Relaxed surfaces of Y2Ge2O7 (C2/m)

Miller indices refer to the conventional cell with roughly a = 6.9 Å, b = 9.1 Å, c = 5.0 Å, beta = 101.6°. A slab's termination, or an adsorbate's site, needn't be the most stable one. Unless it was free, the lattice is the bulk crystal's, which may come from another functional.

A (20-1) slab (16 Ge, 56 O and 16 Y atoms), relaxed in r2SCAN+rVV10 with the first 34 atoms held:
88
Lattice="7.0822 0 0 -2.506 13.9409 0 0 0 27.7545" pbc="T T F"
O 4.798 1.91 12.104
O 3.545 8.881 12.104
Ge 3.464 3.026 12.174
Ge 2.211 9.997 12.174
Y -0.087 2.386 12.32
Y 3.465 6.634 12.32
Y -1.34 9.357 12.32
Y 2.212 13.604 12.32
O 6.915 0.14 12.537
Ge -0.086 5.994 12.467
O 5.662 7.11 12.537
Ge -1.339 12.965 12.467
O -0.461 4.429 13.15
O 1.389 6.641 13.15
O -1.714 11.399 13.15
O 0.136 13.611 13.15
O 3.16 3.28 13.877
O 1.907 10.251 13.877
O -0.301 2.131 14.604
O 3.678 6.89 14.604
O -1.554 9.102 14.604
O 2.425 13.86 14.604
O -0.595 6.42 15.217
O -1.848 13.391 15.217
Ge 6.406 0.566 15.288
Ge 5.153 7.536 15.288
Y -0.675 4.174 15.434
Y 1.602 6.897 15.434
Y -1.928 11.144 15.434
Y 0.349 13.867 15.434
Ge 2.856 3.534 15.581
Ge 1.603 10.504 15.581
O 1.522 4.65 15.651
O 0.269 11.62 15.651
O 5.593 0.308 7.905
O 1.912 0.183 8.64
O 5.958 5.107 8.573
O 0.744 7.268 8.605
O 1.775 4.485 8.72
O 0.544 11.436 8.671
O 4.753 11.733 8.658
Y 2.707 12.269 8.943
O 3.955 2.596 9.133
Ge 0.446 5.627 9.081
Ge -0.849 12.487 9.112
Ge 5.239 1.351 9.23
Y 1.675 2.168 9.212
Y 3.995 4.804 9.242
Y 0.478 9.264 9.231
O 2.689 9.653 9.178
Ge 3.849 8.643 9.874
O 6.671 2.118 9.991
O 3.593 6.954 10.049
O -1.6 9.105 10.071
O 4.629 0.011 10.234
O 0.483 5.555 10.87
O -0.788 12.382 10.896
O 1.986 2.443 11.439
O 2.592 11.512 11.428
O 3.845 4.599 11.474
O 0.77 9.27 11.473
O 2.475 2.018 16.327
O 4.297 4.261 16.281
O 1.221 8.932 16.28
O 3.081 11.087 16.315
O 5.855 1.149 16.858
O 4.584 7.976 16.884
O 0.438 13.52 17.52
O -0.415 4.426 17.684
O 1.473 6.577 17.705
O -1.604 11.413 17.764
Ge 1.218 4.888 17.881
Y 4.589 4.267 18.523
Y 1.072 8.727 18.513
Y 3.392 11.363 18.543
Ge -0.172 12.18 18.525
Ge 5.916 1.044 18.642
O 2.378 3.878 18.576
O 1.112 10.934 18.622
Ge 4.621 7.903 18.674
Y 2.36 1.261 18.811
O 3.292 9.046 19.035
O 0.314 1.797 19.096
O 4.523 2.095 19.083
O 4.323 6.262 19.149
O 3.154 13.347 19.114
O -0.891 8.424 19.182
O -0.526 13.223 19.85

A (132) slab (12 Ge, 42 O and 12 Y atoms), relaxed in r2SCAN+rVV10 with the first 22 atoms held:
66
Lattice="8.0266 0 0 3.3392 10.9416 0 0 0 24.7377" pbc="T T F"
O 1.015 0.5 11.234
O 1.418 3.345 11.229
O 3.323 7.709 11.15
Y 2.975 1.713 11.343
Ge 7.495 1.301 11.4
O 6.284 0.043 11.494
Y 4.906 9.314 11.644
Ge 8.412 9.726 11.587
O 4.558 3.318 11.837
O 6.464 7.682 11.759
O 6.866 10.527 11.753
O 7.409 2.195 12.901
O 8.44 5.928 12.985
O 8.843 8.773 12.979
Y 2.374 7.141 13.094
O 5.683 5.471 13.244
Ge 6.894 6.729 13.15
Ge 4.472 4.213 13.338
Y 8.992 3.8 13.394
O 2.523 2.169 13.509
O 2.926 5.014 13.503
O 3.956 8.746 13.587
O 4.716 10.796 7.427
O 5.987 2.525 7.603
O 6.997 8.3 7.622
O 7.462 10.789 7.615
Y 8.135 1.567 8.039
Ge 5.975 9.762 7.986
Y 9.146 9.026 8.088
Ge 5.123 1.156 8.266
O 2.765 7.714 8.252
O 6.528 0.064 8.45
O 1.275 3.305 8.418
O 4.204 1.912 9.535
O 4.793 5.933 9.473
O 5.46 9.082 9.526
Ge 3.256 6.811 9.637
Y 6.727 7.168 9.626
Y 5.507 3.787 9.799
Ge 8.996 4.28 9.811
O 7.377 5.016 9.797
O 7.165 2.268 10.007
O 1.932 5.726 10.02
O 8.441 8.753 10.104
O 6.865 7.702 14.634
O 4.802 3.246 14.73
O 5.347 10.729 14.718
O 4.59 0.497 14.941
Ge 2.971 1.234 14.926
Y 6.46 1.726 14.939
Y 8.58 9.287 15.112
Ge 4.024 9.644 15.101
O 7.763 3.602 15.203
O 9.846 7.373 15.212
O 10.513 10.522 15.265
O 2.666 2.208 16.319
O 5.439 5.45 16.288
Ge 6.845 4.357 16.472
O 4.514 8.741 16.486
Y 3.832 3.946 16.699
Y 6.16 7.429 16.65
Ge 9.331 6.693 16.752
O 5.98 2.989 17.135
O 7.845 5.666 17.123
O 8.309 8.155 17.116
O 2.564 5.659 17.311

A (111) slab (8 Ge, 28 O and 8 Y atoms), relaxed in r2SCAN+rVV10:
44
Lattice="5.7349 0 0 0.8417 7.9824 0 0 0 27.9039" pbc="T T F"
O 4.004 1.03 7.773
O 3.71 4.703 8.255
O 1.088 6.213 8.325
Y 5.115 3.033 8.385
Ge 5.928 7.757 8.555
O 0.574 0.986 8.761
O 1.38 3.473 9.096
Ge 2.242 5.022 9.131
Y 2.492 1.284 9.552
O 4.774 7.487 9.828
O 4.109 2.629 10.261
O 2.543 5.416 10.833
O 2.051 0.469 11.574
Y 4.332 6.597 11.706
Ge 4.433 3.078 11.907
O 5.312 4.581 11.912
O 5.486 1.908 12.646
O 6.312 7.04 12.658
Ge 0.764 0.467 12.757
O 3.032 3.173 12.934
Y 1.547 4.911 12.866
O 3.108 6.345 13.54
O 1.383 0.794 14.364
Y 2.944 2.228 15.038
O 1.459 3.967 14.97
Ge 3.727 6.672 15.147
O 3.913 0.099 15.246
O 4.74 5.231 15.258
O 4.914 2.558 15.992
Ge 5.793 4.061 15.997
Y 0.159 0.542 16.198
O 2.44 6.671 16.33
O 1.947 1.724 17.071
O 6.116 4.51 17.643
O 6.293 7.635 18.076
Y 1.999 5.856 18.352
Ge 2.249 2.117 18.773
O 3.111 3.667 18.808
O 3.917 6.153 19.143
Ge 5.14 7.364 19.349
Y 5.11 4.106 19.519
O 3.402 0.926 19.578
O 0.781 2.436 19.649
O 6.222 6.109 20.13
